Relaxed structures: Fd-3m MgAl2O4(110) on F-43m CdTe(110)

2 cells of MgAl2O4(110) on 3 of CdTe(110), with [001] along [1-1-2]; the film is strained by −0.8% and −0.8% in the plane and +0.6% along its normal. The learned potential PET-MAD placed the film on the substrate, for up to three pairs of terminations. DFT then relaxed up to 6 Å on each side of the interface, with the rest of the substrate held and the rest of the film rigid, and the same atoms of each slab alone.

The interface (56 Al, 30 Cd, 28 Mg, 112 O and 30 Te atoms), relaxed in r2SCAN+rVV10:
256
Lattice="4.6152 6.5269 0 -9.2304 6.5269 0 0 0 57.6" pbc="T T F"
Te -4.618 5.041 7.3
Te -0.002 5.041 7.3
Te -4.618 11.568 7.3
Cd -2.311 3.733 8.106
Cd 2.304 3.733 8.106
Cd -2.311 10.26 8.106
Cd -4.616 6.459 9.72
Cd -0.001 6.459 9.72
Cd -4.616 12.986 9.72
Te -6.926 8.105 9.848
Te -2.31 8.105 9.848
Te 2.305 8.106 9.848
Cd -2.308 3.264 12.11
Cd 2.308 3.264 12.11
Te -4.615 4.895 12.11
Te 0 4.895 12.11
Cd -2.308 9.79 12.11
Te -4.615 11.422 12.11
Cd 0 0 14.418
Te -2.308 1.632 14.418
Cd -4.615 6.527 14.418
Cd 0 6.527 14.418
Te -6.923 8.159 14.418
Te -2.308 8.159 14.418
Cd -2.308 3.264 16.726
Cd 2.308 3.264 16.726
Te -4.615 4.895 16.726
Te 0 4.895 16.726
Cd -2.308 9.79 16.726
Te -4.615 11.422 16.726
Cd 0 0 19.033
Te -2.308 1.632 19.033
Cd -4.615 6.527 19.033
Cd 0 6.527 19.033
Te -6.923 8.159 19.033
Te -2.308 8.159 19.033
Cd -2.308 3.264 21.341
Cd 2.308 3.263 21.341
Te -4.615 4.895 21.341
Te 0 4.895 21.341
Cd -2.308 9.79 21.341
Te -4.615 11.422 21.341
Cd 0 0 23.648
Te -2.308 1.632 23.648
Cd -4.615 6.527 23.648
Cd 0 6.527 23.648
Te -6.923 8.159 23.648
Te -2.308 8.159 23.648
Cd 2.237 3.468 25.822
Te -4.52 4.62 25.772
Te -0.051 5.049 26.049
Cd -2.387 9.769 25.983
Te -4.623 11.446 25.958
Cd -2.102 3.08 26.072
Cd -4.309 6.783 27.392
Te -6.775 7.99 27.735
Cd 0.021 0.07 28.206
Cd 0.02 6.916 28.213
Te -2.15 1.733 28.495
Te -2.465 8.455 28.485
O -0.823 6.005 30.031
O 2.23 3.943 30.139
O -3.599 3.889 30.279
O -8.36 7.075 30.298
Al -7.333 8.751 30.262
Al -2.333 5.172 30.392
Mg 0.509 4.6 31.227
Mg -5.57 11.061 31.341
O -3.446 6.093 31.446
Mg -0.813 7.654 31.364
O -6.223 7.836 31.403
Mg -4.303 7.787 31.482
O -3.603 11.092 31.526
Al -4.826 4.296 31.569
Al -7.371 6.139 31.567
O 3.212 6.337 31.628
O 1.04 7.878 31.617
O -1.392 9.509 31.564
Al -0.257 1.117 31.742
O 0.754 2.632 31.652
Al -2.674 2.848 31.709
O -1.519 4.288 31.701
O -5.99 5.353 32.479
O -1.498 1.957 32.806
Al -2.608 10.166 32.778
O -3.673 3.869 32.895
Al 2.008 6.921 32.863
O -8.19 7.036 32.911
Al -2.508 5.347 33.023
O 0.943 5.386 33.035
Al -7.184 8.63 32.993
O -1.44 6.87 33.08
O -3.67 8.656 33.051
O -6.083 10.133 33.058
Al 2.058 4.531 34.344
Mg -5.471 6.103 34.299
O -6.063 7.943 34.35
O -1.602 9.445 34.335
O -3.614 10.863 34.328
Mg -0.82 2.893 34.359
O 1.094 2.885 34.395
O -1.462 4.694 34.412
Al -0.227 6.148 34.356
O 3.01 6.144 34.379
O -3.537 6.164 34.358
O 0.97 7.59 34.38
Al -2.541 7.796 34.355
Al -4.858 9.424 34.35
Mg 0.301 9.368 34.407
Mg -4.325 12.627 34.421
O 0.969 5.42 35.633
O -1.459 6.884 35.633
O -3.647 8.683 35.633
O -6.074 10.148 35.633
Al -2.553 5.337 35.792
Al 2.063 6.968 35.792
Al -7.168 8.6 35.792
Al -2.553 10.231 35.792
O -1.459 1.99 35.951
O -3.647 3.788 35.95
O -6.075 5.253 35.951
O -8.262 7.051 35.95
Al -0.245 1.256 37.225
O 0.976 2.718 37.225
Al -2.554 2.888 37.225
Al -4.861 4.52 37.225
O -1.584 4.526 37.225
Mg 0.338 4.531 37.226
O -3.64 5.982 37.225
Al -7.169 6.151 37.225
O 3.148 6.322 37.225
O -6.199 7.79 37.225
Mg -4.277 7.794 37.226
Mg -0.829 7.773 37.225
O 1.093 7.775 37.225
O -1.467 9.585 37.225
Mg -5.445 11.036 37.225
O -3.522 11.039 37.225
O -1.459 1.989 38.5
O -3.647 3.788 38.501
O -6.074 5.253 38.5
O -8.262 7.051 38.501
Al -2.553 5.336 38.659
Al 2.063 6.968 38.659
Al -7.168 8.6 38.659
Al -2.553 10.232 38.659
O 0.968 5.42 38.817
O -1.459 6.885 38.818
O -3.647 8.683 38.817
O -6.075 10.148 38.818
Mg -0.829 2.878 40.093
O 1.093 2.88 40.092
Al 2.061 4.52 40.092
O -1.467 4.69 40.092
Mg -5.445 6.141 40.093
O -3.522 6.144 40.092
Al -0.245 6.152 40.093
O 3.031 6.158 40.092
O 0.976 7.613 40.093
Al -2.554 7.783 40.092
O -6.082 7.954 40.092
Al -4.861 9.415 40.093
O -1.584 9.422 40.092
Mg 0.338 9.426 40.093
O -3.64 10.877 40.093
Mg -4.277 12.689 40.093
O 0.969 5.42 41.368
O -1.459 6.884 41.367
O -3.647 8.683 41.368
O -6.074 10.148 41.367
Al -2.553 5.337 41.526
Al 2.063 6.968 41.526
Al -7.168 8.6 41.526
Al -2.553 10.231 41.526
O -1.459 1.99 41.685
O -3.647 3.788 41.685
O -6.075 5.253 41.685
O -8.262 7.051 41.685
Al -0.245 1.256 42.96
O 0.976 2.718 42.96
Al -2.554 2.888 42.96
Al -4.861 4.52 42.96
O -1.584 4.526 42.96
Mg 0.338 4.531 42.96
O -3.64 5.982 42.96
Al -7.169 6.151 42.96
O 3.148 6.322 42.959
O -6.199 7.79 42.96
Mg -4.277 7.794 42.96
Mg -0.829 7.773 42.96
O 1.093 7.775 42.959
O -1.467 9.585 42.959
Mg -5.445 11.036 42.96
O -3.522 11.039 42.959
O -1.459 1.989 44.234
O -3.647 3.788 44.235
O -6.074 5.253 44.234
O -8.262 7.051 44.235
Al -2.553 5.336 44.393
Al 2.063 6.968 44.393
Al -7.168 8.6 44.393
Al -2.553 10.232 44.393
O 0.968 5.42 44.552
O -1.459 6.885 44.552
O -3.647 8.683 44.552
O -6.075 10.148 44.552
Mg -0.843 2.859 45.847
O 1.084 2.897 45.798
Al 2.074 4.535 45.831
O -1.451 4.688 45.793
Mg -5.458 6.122 45.847
O -3.532 6.161 45.798
Al -0.233 6.169 45.831
O 3.014 6.161 45.821
O 0.988 7.596 45.818
Al -2.541 7.799 45.831
O -6.066 7.952 45.793
Al -4.848 9.433 45.831
O -1.601 9.424 45.821
Mg 0.294 9.36 45.769
O -3.627 10.86 45.818
Mg -4.321 12.623 45.769
Al -2.541 5.353 47.146
O 0.959 5.403 47.116
O -1.468 6.867 47.139
Al -7.157 8.616 47.146
O -3.657 8.667 47.116
O -6.083 10.13 47.139
O -3.631 3.827 47.263
O -8.247 7.091 47.263
Al 2.04 6.922 47.364
Al -2.575 10.185 47.364
O -1.445 1.993 47.515
O -6.061 5.257 47.515
Al -0.213 1.087 48.547
Al -2.723 2.857 48.527
Al -4.829 4.35 48.547
Al -7.338 6.12 48.527
O 0.861 2.706 48.642
O -1.572 4.392 48.595
O -3.754 5.969 48.642
O 3.228 6.289 48.618
O -6.188 7.656 48.595
O 1.044 7.838 48.601
O -1.387 9.552 48.618
O -3.571 11.101 48.601
Mg 0.328 4.55 48.685
Mg -4.288 7.814 48.685
Mg -0.844 7.732 48.95
Mg -5.459 10.995 48.95
Al -2.556 5.293 49.821
Al -7.171 8.557 49.821
O -3.608 3.825 49.89
O -8.223 7.089 49.89
O -1.558 6.55 50.321
O -6.174 9.813 50.321

The strained slab of Fd-3m MgAl2O4(110) alone (56 Al, 28 Mg and 112 O atoms), relaxed in r2SCAN+rVV10:
196
Lattice="4.6152 6.5269 0 -9.2304 6.5269 0 0 0 33.6" pbc="T T F"
O -0.992 6.093 6.667
O -5.607 9.357 6.667
O -3.534 3.801 6.889
O -8.149 7.064 6.889
Al -2.437 5.224 7.014
Al -7.052 8.488 7.014
Mg 0.221 4.751 7.932
Mg -0.787 7.677 7.872
Mg -4.394 8.014 7.933
Mg -5.403 10.941 7.872
O 0.917 2.816 7.965
O -3.698 6.079 7.965
O 3.248 6.256 8.1
O -1.367 9.52 8.1
Al -0.2 1.084 8.166
Al -4.816 4.347 8.166
O 1.072 7.83 8.209
O -3.543 11.094 8.209
Al -2.718 2.842 8.308
Al -7.333 6.105 8.308
O -1.61 4.334 8.357
O -6.226 7.597 8.357
O -1.406 1.954 9.251
O -6.021 5.217 9.251
Al 2.073 6.884 9.401
Al -2.542 10.148 9.401
O -3.688 3.853 9.512
O -8.303 7.116 9.512
O 0.952 5.39 9.633
O -1.461 6.856 9.647
O -3.663 8.654 9.633
O -6.077 10.12 9.647
Al -2.535 5.335 9.659
Al -7.149 8.598 9.659
Mg -0.837 2.856 10.917
Al 2.067 4.529 10.937
Mg -5.452 6.119 10.917
O 3.015 6.148 10.942
Al -0.222 6.164 10.949
Al -2.549 7.792 10.938
Al -4.838 9.427 10.949
O -1.6 9.411 10.942
O 1.085 2.897 10.973
O -1.452 4.682 11.018
O -3.53 6.161 10.973
O 1.001 7.596 10.96
O -6.067 7.945 11.018
Mg 0.293 9.359 11.02
O -3.615 10.86 10.96
Mg -4.322 12.623 11.02
O 0.973 5.42 12.232
O -1.455 6.885 12.231
O -3.642 8.684 12.232
O -6.07 10.148 12.231
Al -2.548 5.337 12.39
Al 2.067 6.968 12.39
Al -7.163 8.6 12.39
Al -2.548 10.232 12.39
O -1.455 1.99 12.549
O -3.643 3.789 12.549
O -6.07 5.254 12.549
O -8.258 7.052 12.549
Al -0.241 1.257 13.824
O 0.98 2.719 13.824
Al -2.55 2.888 13.824
Al -4.856 4.521 13.824
O -1.58 4.527 13.824
Mg 0.342 4.531 13.824
O -3.635 5.982 13.824
Al -7.165 6.152 13.824
O 3.152 6.322 13.824
O -6.195 7.79 13.824
Mg -4.273 7.795 13.824
Mg -0.825 7.773 13.824
O 1.097 7.776 13.824
O -1.463 9.586 13.824
Mg -5.44 11.037 13.824
O -3.518 11.039 13.824
O -1.455 1.99 15.098
O -3.642 3.788 15.099
O -6.07 5.253 15.098
O -8.257 7.052 15.099
Al -2.548 5.337 15.257
Al 2.067 6.969 15.258
Al -7.163 8.6 15.257
Al -2.548 10.232 15.258
O 0.973 5.42 15.416
O -1.455 6.885 15.416
O -3.643 8.684 15.416
O -6.07 10.149 15.416
Mg -0.825 2.878 16.691
O 1.097 2.881 16.691
Al 2.065 4.52 16.691
O -1.463 4.691 16.691
Mg -5.44 6.142 16.691
O -3.518 6.144 16.691
Al -0.241 6.152 16.691
O 3.035 6.159 16.691
O 0.98 7.614 16.691
Al -2.55 7.784 16.691
O -6.078 7.954 16.691
Al -4.856 9.416 16.691
O -1.58 9.422 16.691
Mg 0.342 9.426 16.691
O -3.635 10.877 16.691
Mg -4.273 12.69 16.691
O 0.973 5.42 17.966
O -1.455 6.885 17.966
O -3.642 8.684 17.966
O -6.07 10.148 17.966
Al -2.548 5.337 18.125
Al 2.067 6.968 18.125
Al -7.163 8.6 18.125
Al -2.548 10.232 18.125
O -1.455 1.99 18.284
O -3.643 3.789 18.283
O -6.07 5.254 18.284
O -8.258 7.052 18.283
Al -0.241 1.257 19.558
O 0.98 2.719 19.558
Al -2.55 2.888 19.558
Al -4.856 4.521 19.558
O -1.58 4.527 19.558
Mg 0.342 4.531 19.559
O -3.635 5.982 19.558
Al -7.165 6.152 19.558
O 3.152 6.322 19.558
O -6.195 7.79 19.558
Mg -4.273 7.795 19.559
Mg -0.825 7.773 19.558
O 1.097 7.776 19.558
O -1.463 9.586 19.558
Mg -5.44 11.037 19.558
O -3.518 11.039 19.558
O -1.455 1.99 20.833
O -3.642 3.788 20.834
O -6.07 5.253 20.833
O -8.257 7.052 20.834
Al -2.548 5.337 20.992
Al 2.067 6.969 20.992
Al -7.163 8.6 20.992
Al -2.548 10.232 20.992
O 0.973 5.42 21.15
O -1.455 6.885 21.151
O -3.643 8.684 21.15
O -6.07 10.149 21.151
Mg -0.839 2.859 22.445
O 1.088 2.898 22.396
Al 2.079 4.536 22.429
O -1.447 4.689 22.392
Mg -5.454 6.123 22.445
O -3.527 6.161 22.396
Al -0.229 6.17 22.429
O 3.019 6.161 22.419
O 0.992 7.597 22.417
Al -2.537 7.799 22.429
O -6.062 7.952 22.392
Al -4.844 9.433 22.429
O -1.596 9.425 22.419
Mg 0.298 9.36 22.368
O -3.623 10.86 22.417
Mg -4.317 12.624 22.368
Al -2.537 5.354 23.745
O 0.963 5.404 23.715
O -1.463 6.867 23.738
Al -7.152 8.617 23.745
O -3.652 8.667 23.715
O -6.079 10.131 23.738
O -3.627 3.828 23.862
O -8.242 7.091 23.862
Al 2.044 6.922 23.963
Al -2.571 10.186 23.963
O -1.441 1.994 24.114
O -6.056 5.257 24.114
Al -0.209 1.087 25.145
Al -2.718 2.858 25.125
Al -4.824 4.351 25.145
Al -7.333 6.121 25.125
O 0.866 2.706 25.241
O -1.568 4.393 25.193
O -3.749 5.97 25.241
O 3.233 6.289 25.216
O -6.183 7.656 25.193
O 1.048 7.839 25.2
O -1.382 9.553 25.216
O -3.567 11.102 25.2
Mg 0.332 4.551 25.283
Mg -4.283 7.814 25.283
Mg -0.84 7.732 25.549
Mg -5.455 10.996 25.549
Al -2.552 5.294 26.42
Al -7.167 8.557 26.42
O -3.604 3.826 26.488
O -8.219 7.089 26.488
O -1.554 6.55 26.919
O -6.169 9.814 26.919
